Relaxed structures from a DFT study of cyclo[C(CH2CH3)CH(O)CHCHCHCH] adsorbed on Ru(10-15)

They can include metastable forms and reference structures, such as a clean host or a free molecule. Learned potentials proposed many of the starting structures, and made any amorphous part.

A slab (C8H10ORu80), relaxed in rev-vdW-DF2 with the first 40 atoms held:
99
Lattice="12.5651 0 0 -1.1695 10.7792 0 0 0 25" pbc="T T F"
Ru 6.883 0.747 6
Ru 6.591 3.442 6
Ru 6.299 6.136 6
Ru 6.006 8.831 6
Ru 0.308 0.034 6.134
Ru 0.016 2.728 6.134
Ru -0.276 5.423 6.134
Ru -0.569 8.118 6.134
Ru 4.544 1.856 6.803
Ru 4.252 4.551 6.803
Ru 3.96 7.246 6.803
Ru 3.667 9.941 6.803
Ru 10.535 1.143 6.937
Ru 10.242 3.838 6.937
Ru 9.95 6.533 6.937
Ru 9.657 9.227 6.937
Ru 2.498 0.271 7.607
Ru 2.205 2.966 7.607
Ru 1.913 5.661 7.607
Ru 1.621 8.355 7.607
Ru 8.196 2.252 7.741
Ru 7.903 4.947 7.741
Ru 7.611 7.642 7.741
Ru 7.318 10.337 7.741
Ru 0.159 1.381 8.411
Ru -0.134 4.075 8.411
Ru -0.426 6.77 8.411
Ru -0.718 9.465 8.411
Ru 6.149 0.667 8.544
Ru 5.857 3.362 8.544
Ru 5.564 6.057 8.544
Ru 5.272 8.752 8.544
Ru 10.385 2.49 9.214
Ru 10.092 5.185 9.214
Ru 9.8 7.88 9.214
Ru 9.508 10.574 9.214
Ru 3.81 1.777 9.348
Ru 3.518 4.471 9.348
Ru 3.225 7.166 9.348
Ru 2.933 9.861 9.348
Ru 8.345 0.905 10.007
Ru 8.049 3.592 10.005
Ru 7.754 6.297 10.002
Ru 7.484 8.986 10.012
Ru 1.765 0.188 10.118
Ru 1.48 2.885 10.118
Ru 1.177 5.577 10.116
Ru 0.891 8.273 10.122
Ru 6.006 2.013 10.794
Ru 5.701 4.705 10.797
Ru 5.416 7.395 10.794
Ru 5.127 10.102 10.806
Ru 11.97 1.304 10.94
Ru 11.4 6.698 10.935
Ru 11.096 9.386 10.94
Ru 11.681 4.002 10.955
Ru 3.919 0.423 11.638
Ru 3.638 3.124 11.648
Ru 3.341 5.81 11.64
Ru 3.052 8.515 11.646
Ru 9.625 2.395 11.729
Ru 9.345 5.083 11.689
Ru 8.745 10.511 11.728
Ru 9.015 7.79 11.81
Ru 1.57 1.547 12.323
Ru 1.315 4.206 12.324
Ru 1.036 6.914 12.321
Ru 0.721 9.614 12.323
Ru 7.549 0.83 12.477
Ru 7.242 3.499 12.467
Ru 6.983 6.216 12.495
Ru 6.648 8.929 12.466
Ru 11.905 2.651 13.085
Ru 11.34 8.05 13.113
Ru 11.008 10.757 13.092
Ru 5.308 1.941 13.23
Ru 5.021 4.64 13.232
Ru 11.559 5.348 13.151
Ru 4.692 7.338 13.231
Ru 4.42 10.029 13.237
O 8.324 7.272 13.757
H 9.013 4.658 14.466
C 9.79 5.428 14.547
C 9.234 6.818 14.787
H 8.952 9.54 14.944
C 10.303 7.88 14.998
H -1.076 10.455 15.062
C 11.006 5.042 15.205
C 11.652 7.448 15.241
C -0.552 6.04 15.306
H 11.172 4.025 15.575
C 9.75 9.158 15.605
H 0.435 5.775 15.688
H 8.59 6.762 15.696
H -0.195 8.155 15.666
C 10.758 10.262 15.902
H 11.429 0.43 16.146
H 9.243 8.888 16.555
H 11.431 10.003 16.735

A slab (C8H10ORu80), relaxed in rev-vdW-DF2 with the first 40 atoms held:
99
Lattice="12.5651 0 0 -1.1695 10.7792 0 0 0 25" pbc="T T F"
Ru 6.883 0.747 6
Ru 6.591 3.442 6
Ru 6.299 6.136 6
Ru 6.006 8.831 6
Ru 0.308 0.034 6.134
Ru 0.016 2.728 6.134
Ru -0.276 5.423 6.134
Ru -0.569 8.118 6.134
Ru 4.544 1.856 6.803
Ru 4.252 4.551 6.803
Ru 3.96 7.246 6.803
Ru 3.667 9.941 6.803
Ru 10.535 1.143 6.937
Ru 10.242 3.838 6.937
Ru 9.95 6.533 6.937
Ru 9.657 9.227 6.937
Ru 2.498 0.271 7.607
Ru 2.205 2.966 7.607
Ru 1.913 5.661 7.607
Ru 1.621 8.355 7.607
Ru 8.196 2.252 7.741
Ru 7.903 4.947 7.741
Ru 7.611 7.642 7.741
Ru 7.318 10.337 7.741
Ru 0.159 1.381 8.411
Ru -0.134 4.075 8.411
Ru -0.426 6.77 8.411
Ru -0.718 9.465 8.411
Ru 6.149 0.667 8.544
Ru 5.857 3.362 8.544
Ru 5.564 6.057 8.544
Ru 5.272 8.752 8.544
Ru 10.385 2.49 9.214
Ru 10.092 5.185 9.214
Ru 9.8 7.88 9.214
Ru 9.508 10.574 9.214
Ru 3.81 1.777 9.348
Ru 3.518 4.471 9.348
Ru 3.225 7.166 9.348
Ru 2.933 9.861 9.348
Ru 8.341 0.897 10.005
Ru 8.046 3.602 10.001
Ru 7.775 6.292 10.011
Ru 7.469 8.99 10.007
Ru 1.771 0.19 10.119
Ru 1.471 2.881 10.116
Ru 1.184 5.577 10.121
Ru 0.889 8.274 10.119
Ru 5.994 2.01 10.798
Ru 5.709 4.701 10.794
Ru 5.42 7.408 10.807
Ru 5.13 10.098 10.794
Ru 11.694 3.998 10.932
Ru 11.385 6.693 10.93
Ru 11.091 9.382 10.946
Ru 11.972 1.309 10.956
Ru 3.929 0.429 11.649
Ru 3.634 3.115 11.641
Ru 3.344 5.82 11.646
Ru 3.043 8.508 11.639
Ru 9.636 2.389 11.69
Ru 9.04 7.816 11.725
Ru 8.748 10.483 11.731
Ru 9.307 5.094 11.803
Ru 1.606 1.51 12.326
Ru 1.33 4.216 12.319
Ru 1.012 6.927 12.322
Ru 0.688 9.625 12.329
Ru 7.537 0.805 12.468
Ru 7.278 3.524 12.494
Ru 6.942 6.232 12.466
Ru 6.671 8.916 12.477
Ru 11.637 5.359 13.089
Ru 11.293 8.055 13.098
Ru 11.024 10.731 13.091
Ru 5.313 1.945 13.232
Ru 11.843 2.656 13.159
Ru 4.984 4.642 13.231
Ru 4.714 7.334 13.238
Ru 4.431 10.026 13.229
O 8.61 4.612 13.757
H 9.305 2.019 14.512
C 10.083 2.789 14.577
C 9.528 4.186 14.793
H 9.236 6.892 14.914
C 10.611 5.241 14.955
C 11.305 2.41 15.227
C 11.958 4.814 15.222
H 10.937 7.367 15.216
C -0.25 3.406 15.309
C 10.15 6.596 15.454
H 11.471 1.4 15.61
H 0.102 5.536 15.639
H 0.738 3.143 15.689
H 8.892 4.148 15.707
C 9.912 6.655 16.969
H 9.132 5.939 17.266
H 9.578 7.658 17.27
H 10.829 6.411 17.526

A slab (C8H10ORu80), relaxed in rev-vdW-DF2 with the first 40 atoms held:
99
Lattice="12.5651 0 0 -1.1695 10.7792 0 0 0 25" pbc="T T F"
Ru 6.883 0.747 6
Ru 6.591 3.442 6
Ru 6.299 6.136 6
Ru 6.006 8.831 6
Ru 0.308 0.034 6.134
Ru 0.016 2.728 6.134
Ru -0.276 5.423 6.134
Ru -0.569 8.118 6.134
Ru 4.544 1.856 6.803
Ru 4.252 4.551 6.803
Ru 3.96 7.246 6.803
Ru 3.667 9.941 6.803
Ru 10.535 1.143 6.937
Ru 10.242 3.838 6.937
Ru 9.95 6.533 6.937
Ru 9.657 9.227 6.937
Ru 2.498 0.271 7.607
Ru 2.205 2.966 7.607
Ru 1.913 5.661 7.607
Ru 1.621 8.355 7.607
Ru 8.196 2.252 7.741
Ru 7.903 4.947 7.741
Ru 7.611 7.642 7.741
Ru 7.318 10.337 7.741
Ru 0.159 1.381 8.411
Ru -0.134 4.075 8.411
Ru -0.426 6.77 8.411
Ru -0.718 9.465 8.411
Ru 6.149 0.667 8.544
Ru 5.857 3.362 8.544
Ru 5.564 6.057 8.544
Ru 5.272 8.752 8.544
Ru 10.385 2.49 9.214
Ru 10.092 5.185 9.214
Ru 9.8 7.88 9.214
Ru 9.508 10.574 9.214
Ru 3.81 1.777 9.348
Ru 3.518 4.471 9.348
Ru 3.225 7.166 9.348
Ru 2.933 9.861 9.348
Ru 8.342 0.904 10.004
Ru 8.052 3.601 10.014
Ru 7.764 6.297 10.004
Ru 7.466 8.991 10.005
Ru 1.77 0.191 10.112
Ru 1.479 2.89 10.114
Ru 1.184 5.583 10.111
Ru 0.883 8.273 10.108
Ru 6.001 2.016 10.797
Ru 5.714 4.71 10.798
Ru 5.421 7.408 10.796
Ru 5.123 10.106 10.767
Ru 11.967 1.298 10.94
Ru 11.677 3.991 10.934
Ru 11.386 6.688 10.93
Ru 11.094 9.387 10.935
Ru 3.925 0.439 11.632
Ru 3.631 3.118 11.64
Ru 3.023 8.486 11.623
Ru 9.638 2.413 11.712
Ru 9.329 5.103 11.748
Ru 3.34 5.81 11.66
Ru 9.051 7.793 11.737
Ru 8.776 10.497 11.702
Ru 1.578 1.535 12.321
Ru 1.286 4.235 12.323
Ru 0.989 6.921 12.326
Ru 0.709 9.618 12.318
Ru 7.256 3.537 12.467
Ru 6.975 6.202 12.46
Ru 6.677 8.911 12.493
Ru 7.562 0.832 12.567
Ru 11.901 2.656 13.09
Ru 11.583 5.346 13.078
Ru 11.299 8.043 13.077
Ru 11.043 10.739 13.089
Ru 5.018 4.66 13.221
Ru 4.697 7.289 13.234
Ru 4.338 9.961 13.237
Ru 5.255 1.943 13.27
H 8.605 10.595 14.369
H 9.646 2.232 14.46
C 7.511 10.513 14.464
C 6.981 9.179 14.635
C 7.956 0.937 14.748
H 7.676 8.388 14.931
H 8.183 3.074 14.986
C 5.58 9.068 15.022
O 5.737 1.857 15.136
C 8.777 2.153 15.148
C 4.796 10.238 15.284
H 5.238 8.094 15.421
C 6.627 0.806 15.502
H 3.856 10.105 15.835
H 6.818 0.94 16.591
C 9.291 2.114 16.593
H 9.872 1.198 16.779
H 9.947 2.976 16.782
H 8.471 2.154 17.324

A slab (C8H10ORu80), relaxed in rev-vdW-DF2 with the first 40 atoms held:
99
Lattice="12.5651 0 0 -1.1695 10.7792 0 0 0 25" pbc="T T F"
Ru 6.883 0.747 6
Ru 6.591 3.442 6
Ru 6.299 6.136 6
Ru 6.006 8.831 6
Ru 0.308 0.034 6.134
Ru 0.016 2.728 6.134
Ru -0.276 5.423 6.134
Ru -0.569 8.118 6.134
Ru 4.544 1.856 6.803
Ru 4.252 4.551 6.803
Ru 3.96 7.246 6.803
Ru 3.667 9.941 6.803
Ru 10.535 1.143 6.937
Ru 10.242 3.838 6.937
Ru 9.95 6.533 6.937
Ru 9.657 9.227 6.937
Ru 2.498 0.271 7.607
Ru 2.205 2.966 7.607
Ru 1.913 5.661 7.607
Ru 1.621 8.355 7.607
Ru 8.196 2.252 7.741
Ru 7.903 4.947 7.741
Ru 7.611 7.642 7.741
Ru 7.318 10.337 7.741
Ru 0.159 1.381 8.411
Ru -0.134 4.075 8.411
Ru -0.426 6.77 8.411
Ru -0.718 9.465 8.411
Ru 6.149 0.667 8.544
Ru 5.857 3.362 8.544
Ru 5.564 6.057 8.544
Ru 5.272 8.752 8.544
Ru 10.385 2.49 9.214
Ru 10.092 5.185 9.214
Ru 9.8 7.88 9.214
Ru 9.508 10.574 9.214
Ru 3.81 1.777 9.348
Ru 3.518 4.471 9.348
Ru 3.225 7.166 9.348
Ru 2.933 9.861 9.348
Ru 8.343 0.905 10.004
Ru 8.046 3.6 10.01
Ru 7.763 6.292 10.011
Ru 7.471 8.992 10.007
Ru 1.765 0.198 10.127
Ru 1.466 2.882 10.139
Ru 1.182 5.579 10.12
Ru 0.894 8.275 10.123
Ru 5.995 2.004 10.796
Ru 5.697 4.719 10.801
Ru 5.421 7.405 10.788
Ru 5.13 10.099 10.788
Ru 11.967 1.272 10.904
Ru 11.662 4.016 10.903
Ru 11.379 6.703 10.927
Ru 11.084 9.373 10.932
Ru 3.932 0.439 11.636
Ru 3.633 3.119 11.582
Ru 3.046 8.509 11.641
Ru 3.343 5.809 11.65
Ru 9.046 7.802 11.741
Ru 8.755 10.486 11.745
Ru 9.601 2.403 11.764
Ru 9.32 5.106 11.76
Ru 0.99 6.947 12.318
Ru 0.703 9.595 12.32
Ru 1.596 1.508 12.418
Ru 1.291 4.247 12.387
Ru 7.546 0.825 12.475
Ru 7.264 3.51 12.467
Ru 6.957 6.203 12.473
Ru 6.666 8.905 12.468
Ru 11.724 2.643 13.044
Ru 11.535 5.405 13.088
Ru 11.308 8.043 13.079
Ru 10.962 10.674 13.093
Ru 4.73 7.323 13.216
Ru 4.443 10.025 13.214
Ru 5.31 1.932 13.266
Ru 4.995 4.651 13.275
C 2.193 1.66 14.549
O 4.19 3.159 14.529
C 1.957 4.182 14.457
H 3.938 0.38 14.736
C 0.749 1.611 14.721
C 0.541 4.071 14.706
H 2.401 5.158 14.692
H 1.225 10.31 14.778
C 2.808 3.013 14.917
C -0.06 2.783 14.994
C 2.903 0.447 15.143
H 0.347 0.648 15.107
H 0.009 4.977 15.069
H 11.653 2.712 15.677
H 2.852 3.066 16.031
C 2.965 0.429 16.673
H 2.229 10.259 17.02
H 1.962 0.526 17.119
H 3.593 1.243 17.065

A slab (C8H10ORu80), relaxed in rev-vdW-DF2 with the first 40 atoms held:
99
Lattice="12.5651 0 0 -1.1695 10.7792 0 0 0 25" pbc="T T F"
Ru 6.883 0.747 6
Ru 6.591 3.442 6
Ru 6.299 6.136 6
Ru 6.006 8.831 6
Ru 0.308 0.034 6.134
Ru 0.016 2.728 6.134
Ru -0.276 5.423 6.134
Ru -0.569 8.118 6.134
Ru 4.544 1.856 6.803
Ru 4.252 4.551 6.803
Ru 3.96 7.246 6.803
Ru 3.667 9.941 6.803
Ru 10.535 1.143 6.937
Ru 10.242 3.838 6.937
Ru 9.95 6.533 6.937
Ru 9.657 9.227 6.937
Ru 2.498 0.271 7.607
Ru 2.205 2.966 7.607
Ru 1.913 5.661 7.607
Ru 1.621 8.355 7.607
Ru 8.196 2.252 7.741
Ru 7.903 4.947 7.741
Ru 7.611 7.642 7.741
Ru 7.318 10.337 7.741
Ru 0.159 1.381 8.411
Ru -0.134 4.075 8.411
Ru -0.426 6.77 8.411
Ru -0.718 9.465 8.411
Ru 6.149 0.667 8.544
Ru 5.857 3.362 8.544
Ru 5.564 6.057 8.544
Ru 5.272 8.752 8.544
Ru 10.385 2.49 9.214
Ru 10.092 5.185 9.214
Ru 9.8 7.88 9.214
Ru 9.508 10.574 9.214
Ru 3.81 1.777 9.348
Ru 3.518 4.471 9.348
Ru 3.225 7.166 9.348
Ru 2.933 9.861 9.348
Ru 8.364 0.915 10.015
Ru 8.046 3.595 9.997
Ru 7.754 6.303 10.001
Ru 7.468 8.993 10.007
Ru 1.767 0.193 10.116
Ru 1.474 2.887 10.122
Ru 1.178 5.583 10.118
Ru 0.892 8.273 10.117
Ru 5.997 2.024 10.797
Ru 5.699 4.712 10.804
Ru 5.419 7.41 10.799
Ru 5.129 10.098 10.805
Ru 11.967 1.296 10.933
Ru 11.697 3.995 10.935
Ru 11.089 9.379 10.938
Ru 11.387 6.679 10.955
Ru 3.922 0.425 11.646
Ru 3.631 3.122 11.64
Ru 3.344 5.817 11.647
Ru 3.045 8.509 11.637
Ru 9.347 5.12 11.671
Ru 9.046 7.809 11.717
Ru 8.75 10.476 11.741
Ru 9.595 2.423 11.829
Ru 1.594 1.522 12.324
Ru 1.329 4.248 12.322
Ru 1.01 6.947 12.325
Ru 0.695 9.61 12.322
Ru 7.531 0.793 12.468
Ru 7.273 3.511 12.489
Ru 6.957 6.224 12.471
Ru 6.667 8.903 12.478
Ru 11.923 2.641 13.096
Ru 11.316 8.061 13.09
Ru 11.011 10.712 13.079
Ru 5.281 1.93 13.233
Ru 5.003 4.625 13.233
Ru 11.521 5.339 13.164
Ru 4.719 7.331 13.233
Ru 4.42 10.019 13.236
O 8.842 2.876 13.775
H 7.933 5.57 14.338
C 9.954 4.921 14.776
H 9.059 6.873 14.776
C 9.655 3.418 14.855
C 10.894 2.558 14.967
C 8.773 5.839 15.03
C 12.184 3.124 15.22
H 10.699 1.534 15.302
C -0.22 4.563 15.266
C 11.206 5.402 15.297
H 0.752 4.972 15.549
H 0.421 2.504 15.626
H 9.013 3.256 15.748
H 11.279 6.416 15.704
C 8.223 5.779 16.459
H 7.411 6.512 16.576
H 7.812 4.788 16.702
H 9.008 6.013 17.195
